Relaxed structures: GaSb/In0.4375Al0.5625As0.5Sb0.5 on GaSb(001)

Each layer is strained to the substrate's lattice, and an alloy is one quasirandom cell.

A superlattice of the two layers (Al13As12Ga24In11Sb36), relaxed in r2SCAN:
96
Lattice="8.6394 0 0 0 8.6394 0 0 0 36.461" pbc="T T T"
Ga 0.012 0.008 0.82
Ga 8.622 4.297 0.783
Ga 4.327 4.394 0.76
Ga 4.306 8.565 0.755
Sb 2.161 4.315 2.286
Sb 6.47 4.334 2.313
Sb 2.174 8.637 2.321
Sb 6.464 8.623 2.302
Ga 2.18 2.167 3.828
Ga 6.458 2.156 3.816
Ga 2.152 6.467 3.827
Ga 6.483 6.482 3.848
Sb 8.637 2.161 5.333
Sb 4.322 2.163 5.37
Sb 0.004 6.478 5.366
Sb 4.313 6.476 5.358
Ga 0.002 0.008 6.875
Ga 0 4.313 6.88
Ga 4.32 4.323 6.89
Ga 4.318 8.637 6.885
Sb 2.157 0.005 8.407
Sb 6.483 0.003 8.403
Sb 2.158 4.319 8.412
Sb 6.482 4.32 8.408
Ga 2.159 2.159 9.938
Ga 6.482 2.161 9.932
Ga 2.157 6.485 9.933
Ga 6.483 6.483 9.928
Sb -0.001 2.164 11.462
Sb 4.322 2.156 11.455
Sb 4.324 6.489 11.453
Sb 8.637 6.482 11.458
Ga 4.33 0.004 12.992
Ga 8.632 0.001 12.981
Ga 0.005 4.325 12.988
Ga 4.316 4.323 12.965
Sb 2.155 0.003 14.495
Sb 6.488 0.006 14.531
Sb 2.173 4.332 14.505
Sb 6.468 4.321 14.492
Ga 2.167 2.158 16.014
Ga 6.475 2.183 16.044
Ga 2.178 6.498 16.033
Ga 6.464 6.464 16.033
Sb 0.017 2.242 17.544
Sb 0.001 6.414 17.531
Sb 4.305 2.15 17.561
Sb 4.322 6.506 17.582
Al 4.239 4.32 19.079
Al 4.323 0.019 19.155
In 8.617 0 19.201
Al 0.093 4.337 19.158
As 2.203 4.346 20.477
As 2.285 8.629 20.537
As 6.336 0.061 20.61
Sb 6.446 4.266 20.588
In 2.235 2.178 22.008
Al 6.4 2.041 22.062
In 2.284 6.48 22.074
In 6.345 6.582 22.199
Sb 8.564 2.103 23.554
Sb 0.035 6.521 23.702
Sb 4.393 2.142 23.779
As 4.271 6.525 23.837
Al 4.338 4.44 25.162
In 8.582 4.264 25.287
Al 4.245 8.55 25.292
In 0.094 0.05 25.421
As 2.317 0.058 26.833
Sb 2.281 4.234 26.787
Sb 6.323 4.358 26.907
Sb 6.365 8.597 26.924
Al 2.346 2.045 28.286
Al 6.302 2.162 28.393
In 2.219 6.544 28.377
Al 6.438 6.468 28.515
Sb 0.037 2.218 29.655
As 4.285 2.122 29.843
As 8.578 6.423 29.781
As 4.397 6.505 29.935
Al 4.242 4.302 31.137
Al 4.334 0.013 31.248
Al 0.102 4.406 31.178
In 8.605 8.585 31.294
As 2.191 4.361 32.515
Sb 6.472 4.241 32.608
As 2.277 8.607 32.606
As 6.345 0.059 32.714
In 2.177 2.181 34.036
Al 6.452 2.063 34.134
In 2.282 6.465 34.15
In 6.35 6.529 34.232
Sb 8.577 2.134 35.711
Sb 4.373 2.165 35.751
Sb 0.018 6.488 35.785
As 4.294 6.474 35.859
